Relaxed surfaces of Cs3Ta14W8Sn2Sb4 (C2/m)

Miller indices refer to the conventional cell with roughly a = 9.4 Å, b = 6.4 Å, c = 23.7 Å, beta = 96.6°. A slab's termination, or an adsorbate's site, needn't be the most stable one. Unless it was free, the lattice is the bulk crystal's, which may come from another functional.

A (001) slab (3 Cs, 4 Sb, 2 Sn, 14 Ta and 8 W atoms), relaxed in r2SCAN+rVV10 with the first 20 atoms held:
31
Lattice="5.7206 0 0 -2.1518 5.3005 0 0 0 37.2234" pbc="T T F"
W 2.603 2.099 14.021
W -1.355 4.764 14.026
Ta -0.259 2.117 14.156
Ta 1.51 4.744 14.156
Ta 1.7 0.78 16.306
W 4.559 0.782 16.313
W 0.626 3.43 16.331
Ta 3.486 3.432 16.306
W 2.595 2.105 18.546
W -1.345 4.757 18.529
Ta -0.267 2.107 18.553
Ta 1.516 4.755 18.553
Ta 1.692 0.77 20.703
Ta 3.492 3.444 20.703
W 4.55 0.788 20.839
W 0.637 3.423 20.834
Ta -0.266 2.108 23.09
Sn 2.593 2.106 23.11
Ta -1.339 4.753 23.071
Ta 1.516 4.755 23.09
Cs 4.563 0.779 7.899
Sb 1.926 2.555 9.474
Sb -0.671 4.303 9.471
Sn 4.56 0.781 11.712
Ta 1.7 0.781 11.783
Ta 0.62 3.434 11.782
Ta 3.485 3.432 11.783
Sb 5.234 0.328 25.385
Sb -0.055 3.889 25.39
Cs 2.591 2.107 26.709
Cs -1.386 4.785 29.168

A (001) slab (6 Cs, 8 Sb, 4 Sn, 28 Ta and 16 W atoms), relaxed in r2SCAN+rVV10:
62
Lattice="3.5689 5.3005 0 -7.8724 5.3005 0 0 0 39.5872" pbc="T T F"
Cs -7.223 4.863 8.222
Cs -3.302 2.223 10.252
Cs -5.455 7.525 10.57
Sb -0.685 0.461 11.834
Sb -5.919 3.985 11.837
Sb -0.239 4.013 11.842
Sb -2.797 5.735 11.839
Sn -3.306 2.226 14.073
Ta -0.448 2.224 14.139
Ta -7.246 4.878 14.139
Ta -4.38 4.874 14.14
Ta 1.339 4.879 14.139
Sn -5.458 7.526 14.11
Ta -2.594 7.526 14.14
Ta -1.525 4.878 14.161
W -1.345 0.905 16.393
W -5.263 3.544 16.387
W 0.459 3.543 16.389
W -3.498 6.207 16.395
Ta -2.406 3.556 16.519
Ta -6.354 6.187 16.519
Ta -0.631 6.192 16.519
Ta -4.554 8.861 16.519
W -3.305 2.225 18.677
Ta -0.443 2.223 18.671
W -7.239 4.874 18.694
Ta -4.379 4.876 18.671
W -1.518 4.874 18.693
Ta 1.342 4.875 18.671
W -5.457 7.526 18.678
Ta -2.596 7.524 18.671
W -1.337 0.9 20.894
W -5.271 3.549 20.909
W 0.45 3.549 20.91
Ta -2.411 3.55 20.916
Ta -6.348 6.199 20.916
W -3.488 6.2 20.894
Ta -0.628 6.199 20.916
Ta -4.562 8.851 20.916
Ta -0.449 2.218 23.068
Ta -4.373 4.887 23.069
Ta 1.345 4.883 23.068
Ta -2.604 7.514 23.069
W -3.314 2.231 23.198
W -7.229 4.867 23.193
W -1.51 4.868 23.194
W -5.464 7.53 23.2
Ta -1.33 0.895 25.426
Ta -2.407 3.549 25.448
Ta -6.347 6.201 25.447
Ta -3.482 6.196 25.448
Ta -0.625 6.195 25.448
Ta -4.564 8.849 25.447
Sn -5.27 3.548 25.477
Sn 0.451 3.548 25.514
Sb -0.057 0.039 27.748
Sb -2.616 1.761 27.745
Sb -2.169 5.312 27.753
Sb -4.808 7.089 27.75
Cs -5.272 3.549 29.018
Cs 0.447 3.551 29.335
Cs -3.504 6.211 31.365

A (110) slab (6 Cs, 8 Sb, 4 Sn, 28 Ta and 16 W atoms), relaxed in r2SCAN+rVV10 with the first 22 atoms held:
62
Lattice="5.7206 0 0 2.1438 23.2521 0 0 0 26.7847" pbc="T T F"
Sb 5.046 7.439 11.448
Ta 1.502 2.733 11.599
W 4.357 2.862 11.628
Sb 5.214 14.727 11.788
W 4.534 19.232 12.526
Ta 7.396 19.369 12.517
W 2.399 0.497 12.802
Ta 5.261 0.505 12.8
Ta 5.26 5.032 13.081
Sn 2.4 5.053 13.084
Cs 2.402 8.605 13.304
Cs 2.576 13.331 13.48
Sn 2.578 16.883 13.701
Ta 5.438 16.903 13.704
W 2.579 21.438 13.983
Ta 5.438 21.431 13.985
Ta 3.302 2.567 14.268
W 0.444 2.704 14.258
Sb 5.485 7.209 14.997
W 6.341 19.074 15.157
Ta 3.476 19.203 15.185
Sb 5.653 14.497 15.337
Cs 4.915 6.637 7.189
Sn 4.21 17.908 7.92
Cs 5.067 13.875 7.984
Ta 7.143 17.614 8.515
W 4.373 21.735 8.901
Ta 7.211 21.771 8.876
Ta 5.124 2.893 9.132
W 2.285 3.042 9.183
Sb 2.062 7.457 9.704
Sb 2.243 15.142 9.681
W 2.63 19.471 9.869
Ta 5.499 19.501 9.927
W 0.491 0.629 10.15
Ta 3.358 0.659 10.174
Ta 0.733 5.097 10.41
Ta 3.568 5.082 10.444
Ta 3.679 17.185 11.015
Ta 6.547 17.108 11.098
Ta 3.585 21.607 11.362
W 6.441 21.624 11.358
Ta 1.393 0.328 15.423
W 4.258 0.312 15.426
Ta 4.151 4.828 15.687
Ta 1.299 4.751 15.77
Ta 7.131 16.853 16.34
Ta 4.245 16.838 16.375
W 4.487 21.307 16.635
Ta 7.341 21.276 16.61
Ta 5.199 2.435 16.858
W 2.348 2.465 16.916
Sb 2.735 6.794 17.104
Sb 2.916 14.479 17.08
W 2.693 18.894 17.602
Ta 5.575 19.043 17.653
W 0.606 0.2 17.883
Ta 3.487 0.165 17.909
Ta 3.555 4.321 18.27
Cs 5.631 8.06 18.8
Sn 0.768 4.028 18.864
Cs 5.784 15.298 19.596

A (20-1) slab (9 Cs, 12 Sb, 6 Sn, 42 Ta and 24 W atoms), relaxed in r2SCAN+rVV10 with the first 33 atoms held:
93
Lattice="6.39 0 0 3.195 23.3076 0 0 0 30.2304" pbc="T T F"
Cs 3.195 15.097 12.591
Cs 6.39 12.754 12.915
Cs 3.195 10.41 13.239
Ta 6.39 6.827 13.578
Sn 3.195 6.866 13.57
Ta 1.584 4.469 13.791
Ta 4.806 4.469 13.791
W 3.195 2.322 13.995
W 6.39 2.304 13.993
Sb 6.39 16.525 14.031
Ta 1.596 0.091 14.2
Ta 4.794 0.091 14.2
W 3.195 21.127 14.397
W 6.39 21.124 14.425
Ta 4.791 18.881 14.621
Ta 7.989 18.881 14.621
Sb 6.39 9.28 14.908
Sb 3.195 16.667 15.646
Ta 1.596 7.066 15.934
Ta 4.794 7.066 15.934
W 3.195 4.823 16.13
W 6.39 4.82 16.157
Ta 1.596 2.549 16.354
Ta 4.794 2.549 16.354
Sb 3.195 9.422 16.524
W 3.195 0.318 16.56
W 6.39 0.336 16.562
Ta 4.779 21.478 16.763
Ta 8.001 21.478 16.763
Ta 3.195 19.12 16.976
Sn 6.39 19.081 16.984
Cs 6.39 15.537 17.316
Cs 3.195 13.194 17.64
Cs 6.39 9.552 7.993
Cs 3.195 13.097 8.473
Sn 6.39 6.136 8.744
Ta 3.195 6.177 8.918
Sb 3.195 16.651 8.865
Ta 1.614 3.885 9.222
Ta 4.776 3.885 9.222
W 3.195 1.81 9.425
W 6.39 1.816 9.44
Ta 4.798 22.977 9.617
Ta 7.982 22.977 9.617
W 3.195 20.852 9.788
W 6.39 20.857 9.815
Sb 3.195 8.789 9.858
Ta 4.816 18.718 9.863
Ta 7.964 18.718 9.863
Sb 6.39 16.338 10.213
Ta 1.634 6.62 11.14
Ta 4.756 6.62 11.14
W 6.39 4.347 11.441
W 3.195 4.337 11.472
Sb 6.39 8.951 11.632
Ta 1.594 2.087 11.709
Ta 4.796 2.087 11.709
W 3.195 23.172 11.899
W 6.39 23.192 11.91
Ta 4.802 21.01 12.106
Ta 7.978 21.01 12.106
Sn 3.195 18.585 12.233
Ta 6.39 18.621 12.165
Sn 6.39 7.318 18.321
Ta 3.195 7.301 18.381
Ta 1.607 4.913 18.453
Ta 4.783 4.913 18.453
Cs 6.39 10.735 18.485
W 3.195 2.739 18.646
W 6.39 2.757 18.657
Ta 1.595 0.538 18.847
Ta 4.795 0.538 18.847
Sb 3.195 16.995 18.91
W 3.195 21.59 19.113
W 6.39 21.599 19.082
Ta 4.821 19.329 19.405
Ta 7.959 19.329 19.405
Sb 3.195 9.529 20.399
Sb 6.39 17.179 20.635
W 3.195 5.058 20.744
Ta 1.614 7.186 20.704
Ta 4.776 7.186 20.704
W 6.39 5.054 20.778
Ta 1.604 2.943 20.943
Ta 4.786 2.943 20.943
W 3.195 0.796 21.132
W 6.39 0.799 21.117
Ta 4.803 22.033 21.335
Ta 7.977 22.033 21.335
Ta 6.39 19.747 21.636
Sn 3.195 19.757 21.819
Sb 6.39 9.166 21.868
Cs 3.195 16.104 22.503

A (20-1) slab (15 Cs, 20 Sb, 10 Sn, 70 Ta and 40 W atoms), relaxed in r2SCAN+rVV10 with the first 33 atoms held:
155
Lattice="6.39 0 0 3.195 23.3076 0 0 0 39.68" pbc="T T F"
Cs 6.39 15.537 17.316
Cs 3.195 13.194 17.64
Cs 6.39 10.85 17.964
Ta 3.195 7.267 18.303
Sn 6.39 7.306 18.295
Ta 1.611 4.909 18.516
Ta 4.779 4.909 18.516
W 3.195 2.744 18.717
W 6.39 2.762 18.719
Sb 3.195 16.965 18.756
Ta 1.599 0.531 18.925
Ta 4.791 0.531 18.925
W 3.195 21.564 19.15
W 6.39 21.567 19.122
Ta 4.794 19.321 19.346
Ta 7.986 19.321 19.346
Sb 3.195 9.72 19.633
Sb 6.39 17.107 20.371
Ta 1.599 7.506 20.659
Ta 4.791 7.506 20.659
W 3.195 5.26 20.882
W 6.39 5.263 20.855
Ta 1.599 2.988 21.079
Ta 4.791 2.988 21.079
Sb 6.39 9.862 21.249
W 3.195 0.776 21.287
W 6.39 0.758 21.285
Ta 4.806 21.918 21.488
Ta 7.974 21.918 21.488
Sn 3.195 19.521 21.709
Ta 6.39 19.56 21.701
Cs 3.195 15.977 22.04
Cs 6.39 13.633 22.364
Sb 3.195 19.256 7.531
Cs 3.195 15.623 7.569
Cs 6.39 9.605 7.893
Sn 6.39 6.105 8.685
Ta 3.195 6.12 8.883
Ta 1.611 3.877 9.321
Ta 4.779 3.877 9.321
W 3.195 1.819 9.572
W 6.39 1.822 9.589
Ta 4.797 18.76 9.74
Ta 7.983 18.76 9.74
Sb 3.195 8.739 9.756
Ta 4.793 23.024 9.759
Ta 7.988 23.024 9.759
W 3.195 20.883 9.92
Sb 6.39 16.429 9.97
W 6.39 20.858 9.995
Ta 1.629 6.634 11.091
Ta 4.761 6.634 11.091
W 6.39 4.372 11.523
Sb 6.39 8.979 11.494
W 3.195 4.366 11.552
Ta 1.595 2.11 11.857
Ta 4.795 2.11 11.857
Cs 3.195 15.246 12.041
Cs 6.39 12.854 12.148
Sn 3.195 18.595 12.138
W 3.195 23.191 12.052
W 6.39 23.207 12.059
Ta 6.39 18.584 12.166
Ta 4.798 20.998 12.223
Ta 7.982 20.998 12.223
Cs 3.195 10.378 13.014
Sn 3.195 6.927 13.483
Ta 6.39 6.925 13.473
Ta 1.579 4.558 13.866
Ta 4.811 4.558 13.866
Sb 6.39 16.389 13.868
W 6.39 2.341 14.13
W 3.195 2.364 14.131
Ta 1.595 0.077 14.349
Ta 4.795 0.077 14.349
W 3.195 21.063 14.495
W 6.39 21.053 14.516
Ta 4.803 18.748 14.557
Ta 7.977 18.748 14.557
Sb 6.39 9.351 14.831
Sb 3.195 16.542 15.491
Ta 1.589 7.129 15.892
Ta 4.801 7.129 15.892
W 3.195 4.874 16.161
W 6.39 4.884 16.174
Ta 1.596 2.574 16.399
Ta 4.794 2.574 16.399
Sb 3.195 9.449 16.48
W 3.195 0.295 16.623
W 6.39 0.311 16.619
Ta 4.776 21.41 16.806
Ta 8.004 21.41 16.806
Ta 3.195 19.02 16.925
Sn 6.39 19.015 16.945
Cs 3.195 11.298 22.823
Sn 3.195 7.809 23.065
Ta 6.39 7.805 23.082
Ta 1.58 5.411 23.2
Ta 4.81 5.411 23.2
W 3.195 3.219 23.381
W 6.39 3.204 23.385
Sb 6.39 17.381 23.537
Ta 1.596 0.943 23.604
Ta 4.794 0.943 23.604
W 3.195 21.947 23.827
W 6.39 21.956 23.838
Ta 4.788 19.709 24.104
Ta 7.993 19.709 24.104
Sb 6.39 10.278 24.548
Sb 3.195 17.49 25.162
W 6.39 5.743 25.508
W 3.195 5.754 25.494
Ta 1.598 8.053 25.454
Ta 4.792 8.053 25.454
Ta 1.596 3.427 25.658
Ta 4.794 3.427 25.658
W 3.195 1.146 25.875
W 6.39 1.168 25.876
Ta 4.779 22.263 26.137
Ta 8.001 22.263 26.137
Sb 3.195 10.402 26.206
Ta 3.195 19.91 26.515
Sn 6.39 19.859 26.513
Cs 6.39 16.229 27.028
Ta 1.591 5.801 27.791
Ta 4.799 5.801 27.791
Ta 3.195 8.181 27.831
W 3.195 3.596 27.948
Sn 6.39 8.249 27.891
W 6.39 3.615 27.958
Ta 1.594 1.39 28.155
Ta 4.796 1.39 28.155
Cs 6.39 11.766 28.2
Sb 3.195 17.829 28.44
W 3.195 22.443 28.484
W 6.39 22.448 28.457
Ta 4.823 20.183 28.891
Ta 7.957 20.183 28.891
Sb 3.195 10.289 29.916
W 3.195 5.939 30.003
W 6.39 5.917 30.122
Ta 1.598 3.778 30.248
Ta 4.792 3.778 30.248
Sb 6.39 18.081 30.195
Ta 1.607 8.044 30.287
Ta 4.783 8.044 30.287
W 3.195 1.678 30.449
W 6.39 1.672 30.436
Ta 4.807 22.922 30.693
Ta 7.973 22.922 30.693
Ta 6.39 20.674 31.11
Sn 3.195 20.672 31.301
Cs 3.195 17.006 31.971
Sb 6.39 7.75 32.508
Cs 3.195 5.826 33.673

A (310) slab (12 Cs, 16 Sb, 8 Sn, 56 Ta and 32 W atoms), relaxed in r2SCAN+rVV10 with the first 44 atoms held:
124
Lattice="10.6954 0 0 1.1467 23.3225 0 0 0 27.7097" pbc="T T F"
Ta 9.494 5.034 11.948
Ta 4.145 5.014 11.951
W 1.379 21.543 11.979
Ta 6.725 21.536 11.98
Ta 5.567 2.589 12.409
W 0.237 2.725 12.419
Cs 4.195 10.957 12.444
W 8.152 19.19 12.47
Ta 2.822 19.325 12.479
Ta 1.665 0.379 12.909
W 7.01 0.372 12.91
Ta 4.244 16.901 12.937
Ta 9.591 16.881 12.941
Ta 1.665 4.893 13.36
Sn 7.011 4.913 13.362
W 4.241 21.419 13.394
Ta 9.591 21.395 13.391
Sb 3.457 7.184 13.565
Sb 10.569 7.172 13.6
Cs 7.011 8.455 13.714
Ta 8.456 2.447 13.832
W 3.089 2.576 13.853
W 11.027 19.057 13.857
Ta 5.66 19.186 13.878
Cs 7.105 13.178 13.996
Sb 10.659 14.449 14.144
Sb 3.547 14.461 14.11
Ta 4.525 0.238 14.318
W 9.875 0.214 14.315
Ta 1.756 16.74 14.35
Sn 7.105 16.72 14.348
Ta 9.872 4.732 14.772
Ta 4.525 4.752 14.769
Ta 1.756 21.254 14.801
W 7.106 21.261 14.8
Ta 0.599 2.308 15.23
W 5.964 2.443 15.24
Cs 9.921 10.676 15.265
W 3.183 18.908 15.291
Ta 8.548 19.044 15.3
W 2.041 0.09 15.731
Ta 7.391 0.097 15.73
Ta 4.622 16.599 15.762
Ta 9.971 16.619 15.758
Cs 6.644 16.825 6.901
Sb 2.522 15.724 7.82
Sb 10.337 15.335 8.162
Sn 4.732 19.741 8.311
Ta 7.641 2.884 8.513
Cs 7.291 12.755 8.521
W 2.282 2.86 8.554
Ta 0.94 17.828 8.806
Ta 3.786 0.711 8.922
W 9.049 0.669 8.981
Ta 3.847 4.962 9.196
Ta 9.169 5.061 9.226
Ta 11.627 21.76 9.333
W 6.318 21.756 9.362
Ta 10.468 2.785 9.72
W 5.166 2.876 9.733
Ta 7.669 19.477 9.787
W 2.371 19.588 9.828
Ta 3.805 17.345 9.981
W 1.223 0.639 10.117
Ta 9.321 17.222 10.117
Ta 6.584 0.616 10.157
Sb 5.04 7.322 10.297
Sn 1.292 5.167 10.408
Sb 8.409 7.415 10.419
Ta 6.687 5.016 10.464
Cs 1.319 8.628 10.476
Ta 3.818 21.704 10.547
W 9.116 21.683 10.593
Sb 5.045 14.931 10.823
Cs 1.51 13.575 10.86
Ta 2.681 2.731 11.093
W 8.052 2.78 11.084
W 5.268 19.345 11.125
Ta 10.555 19.499 11.077
Sb 8.567 14.787 11.208
Ta 6.751 17.101 11.422
Sn 1.385 17.034 11.507
W 4.114 0.478 11.551
Ta 9.471 0.479 11.56
Ta 4.645 21.154 16.149
Sn 2.036 4.599 16.203
W 10.002 21.155 16.158
Ta 7.365 4.532 16.287
Sb 5.549 6.846 16.502
Ta 3.561 2.134 16.633
W 8.848 2.289 16.585
W 6.064 18.853 16.626
Ta 11.435 18.902 16.616
Cs 1.911 8.058 16.85
Sb 9.071 6.703 16.887
W 6.147 23.273 17.117
Cs 2.102 13.005 17.234
Ta 7.429 16.617 17.245
Ta 11.444 23.252 17.163
Sb 5.707 14.219 17.29
Sn 2.129 16.466 17.301
Sb 9.076 14.311 17.412
Ta 4.795 4.411 17.592
W 2.197 20.994 17.593
Ta 7.532 21.017 17.552
Ta 10.311 4.288 17.729
W 1.049 2.045 17.882
Ta 6.447 2.157 17.923
Ta 3.648 18.848 17.99
W 8.95 18.757 17.977
W 8.944 23.2 18.347
Ta 3.636 23.196 18.377
Ta 4.947 16.572 18.484
Ta 10.269 16.671 18.514
W 5.067 20.964 18.729
Ta 10.33 20.922 18.788
Ta 2.481 3.805 18.903
Cs 6.825 8.878 19.189
Ta 6.475 18.749 19.196
W 1.138 18.774 19.156
Sn 9.384 1.892 19.398
Sb 3.779 6.298 19.547
Sb 0.898 5.909 19.89
Cs 7.472 4.808 20.808

A (100) slab (9 Cs, 12 Sb, 6 Sn, 42 Ta and 24 W atoms), relaxed in r2SCAN+rVV10 with the first 34 atoms held:
93
Lattice="6.39 0 0 0 23.3507 0 0 0 30.3715" pbc="T T F"
Cs 0 8.264 12.749
Cs 3.195 10.625 12.906
Cs 0 12.986 13.063
Sn 0 16.523 13.456
Ta 3.195 16.564 13.455
Ta 1.611 18.915 13.724
Ta 4.779 18.915 13.724
W 0 21.059 13.959
W 3.195 21.077 13.965
Sb 3.195 6.82 14.156
Ta 1.599 23.286 14.209
Ta 4.791 23.286 14.209
W 0 2.208 14.45
W 3.195 2.2 14.476
Ta 1.599 4.444 14.712
Ta 4.791 4.444 14.712
Sb 3.195 14.093 14.762
Sb 0 6.632 15.766
Ta 1.596 16.281 15.817
Ta 4.794 16.281 15.817
W 0 18.525 16.052
W 3.195 18.517 16.078
Ta 1.596 20.79 16.319
Ta 4.794 20.79 16.319
Sb 0 13.905 16.373
W 0 22.999 16.563
W 3.195 23.016 16.569
Ta 1.584 1.809 16.804
Ta 4.806 1.809 16.804
Ta 0 4.161 17.073
Sn 3.195 4.201 17.073
Cs 3.195 7.739 17.465
Cs 0 10.1 17.622
Cs 3.195 12.461 17.779
Cs 3.195 13.934 7.832
Cs 0 10.358 8.537
Sn 3.195 17.339 8.633
Ta 0 17.284 8.817
Sb 0 6.797 9.01
Ta 1.577 19.575 9.169
Ta 4.813 19.575 9.169
W 3.195 21.641 9.405
W 0 21.652 9.419
Ta 1.596 0.437 9.635
Ta 4.794 0.437 9.635
Sb 0 14.661 9.72
W 0 2.547 9.863
W 3.195 2.573 9.855
Ta 1.617 4.697 9.959
Ta 4.773 4.697 9.959
Sb 3.195 7.065 10.34
Ta 1.564 16.808 11.03
Ta 4.826 16.808 11.03
W 0 19.082 11.406
W 3.195 19.082 11.377
Sb 3.195 14.465 11.475
Ta 1.603 21.335 11.683
Ta 4.787 21.335 11.683
W 0 0.205 11.919
W 3.195 0.183 11.918
Ta 1.61 2.361 12.159
Ta 4.78 2.361 12.159
Sn 0 4.778 12.332
Ta 3.195 4.752 12.26
Sn 3.195 15.963 18.19
Ta 0 15.999 18.261
Ta 1.587 18.377 18.37
Ta 4.803 18.377 18.37
W 0 20.547 18.612
W 3.195 20.527 18.613
Ta 1.593 22.746 18.847
Ta 4.797 22.746 18.847
Sb 0 6.258 19.033
W 3.195 1.645 19.124
W 0 1.645 19.153
Ta 1.622 3.908 19.488
Ta 4.768 3.908 19.488
Sb 0 13.672 20.146
Ta 1.576 16.04 20.565
Ta 4.814 16.04 20.565
Sb 3.195 6.032 20.748
W 0 18.154 20.667
W 3.195 18.191 20.674
Ta 1.597 20.296 20.899
Ta 4.793 20.296 20.899
W 0 22.447 21.125
W 3.195 22.436 21.109
Sb 3.195 13.84 21.33
Ta 1.613 1.164 21.365
Ta 4.777 1.164 21.365
Ta 3.195 3.453 21.709
Sn 0 3.426 21.9
Cs 0 7.092 22.614

A (110) slab (6 Cs, 8 Sb, 4 Sn, 28 Ta and 16 W atoms), relaxed in r2SCAN+rVV10 with the first 23 atoms held:
62
Lattice="5.7206 0 0 2.1438 23.2521 0 0 0 26.6876" pbc="T T F"
Cs 6.425 11.132 11.428
Ta 3.652 17.068 11.736
Ta 6.518 17.088 11.736
Ta 3.652 21.596 12.018
W 6.512 21.62 12.022
Sb 5.046 7.439 12.129
Ta 1.502 2.733 12.28
W 4.357 2.862 12.309
Sb 5.214 14.727 12.469
W 4.534 19.232 13.207
Ta 7.396 19.369 13.198
W 2.399 0.497 13.482
Ta 5.261 0.505 13.48
Ta 5.26 5.032 13.762
Sn 2.4 5.053 13.765
Cs 2.402 8.605 13.985
Cs 2.576 13.331 14.161
Sn 2.578 16.883 14.381
Ta 5.438 16.903 14.385
W 2.579 21.438 14.664
Ta 5.438 21.431 14.666
Ta 3.302 2.567 14.948
W 0.444 2.704 14.939
Sn 4.033 4.656 7.876
Cs 4.824 8.29 7.929
Cs 4.969 14.388 8.157
Ta 1.379 0.734 8.42
W 4.288 0.764 8.45
Ta 1.256 4.954 8.533
Sn 4.253 18 8.596
Ta 7.206 17.606 9.192
W 4.534 21.715 9.448
Ta 7.405 21.726 9.452
W 2.465 2.95 9.642
Ta 5.344 2.904 9.696
Sb 2.032 7.326 9.977
Sb 2.17 15.054 10.323
W 2.685 19.426 10.573
Ta 5.557 19.495 10.613
W 0.542 0.618 10.873
Ta 3.409 0.639 10.877
Ta 3.502 5.105 11.04
Ta 0.654 5.154 11.151
W 6.361 19.129 15.792
Ta 3.51 19.215 15.805
Sb 5.381 7.192 15.932
Ta 1.399 0.336 16.106
W 4.274 0.318 16.134
Sb 5.559 14.512 16.264
Ta 1.209 4.766 16.406
Ta 4.024 4.763 16.458
Ta 7.125 16.878 17.025
Ta 4.235 16.886 17.056
W 4.588 21.341 17.219
Ta 7.431 21.32 17.246
Ta 5.355 2.418 17.425
W 2.458 2.525 17.368
Sb 2.668 7.063 17.404
Sb 2.831 14.487 17.734
Cs 5.137 10.797 18.026
W 2.603 18.992 18.212
Ta 5.505 19.131 18.263

A (110) slab (6 Cs, 8 Sb, 4 Sn, 28 Ta and 16 W atoms), relaxed in r2SCAN+rVV10 with the first 22 atoms held:
62
Lattice="5.7206 0 0 2.1438 23.2521 0 0 0 26.6813" pbc="T T F"
Ta 3.652 17.068 11.455
Ta 6.518 17.088 11.455
Ta 3.652 21.596 11.737
W 6.512 21.62 11.741
Sb 5.046 7.439 11.847
Ta 1.502 2.733 11.999
W 4.357 2.862 12.027
Sb 5.214 14.727 12.188
W 4.534 19.232 12.926
Ta 7.396 19.369 12.917
W 2.399 0.497 13.201
Ta 5.261 0.505 13.199
Ta 5.26 5.032 13.48
Sn 2.4 5.053 13.484
Cs 2.402 8.605 13.704
Cs 2.576 13.331 13.88
Sn 2.578 16.883 14.1
Ta 5.438 16.903 14.103
W 2.579 21.438 14.382
Ta 5.438 21.431 14.385
Ta 3.302 2.567 14.667
W 0.444 2.704 14.658
Sn 4.015 4.595 7.629
Cs 4.778 8.199 7.554
Cs 4.969 14.394 7.837
Ta 1.256 4.925 8.298
Sn 4.245 17.96 8.329
Ta 7.191 17.598 8.903
W 4.495 21.734 9.292
Ta 7.307 21.738 9.262
W 2.409 2.948 9.427
Ta 5.312 2.844 9.471
Sb 1.996 7.321 9.705
Sb 2.174 15.051 10.05
W 2.666 19.434 10.282
Ta 5.536 19.481 10.331
W 0.584 0.602 10.555
Ta 3.465 0.667 10.574
Cs 6.34 11.145 10.704
Ta 3.49 5.108 10.752
Ta 0.64 5.137 10.899
W 6.363 19.118 15.539
Ta 3.516 19.218 15.544
Sb 5.455 7.196 15.667
Ta 1.408 0.34 15.789
W 4.28 0.331 15.812
Sb 5.553 14.516 15.971
Ta 1.265 4.751 16.153
Ta 4.105 4.767 16.157
Ta 7.111 16.874 16.733
Ta 4.209 16.873 16.802
W 4.494 21.319 17.021
Ta 7.342 21.296 16.994
Sb 2.681 7.044 17.115
W 2.37 2.484 17.227
Ta 5.235 2.463 17.239
Sb 2.852 14.478 17.473
Cs 5.351 10.899 17.746
W 2.683 18.937 17.964
Ta 5.573 19.066 18.039
W 0.534 0.251 18.214
Ta 3.398 0.222 18.272
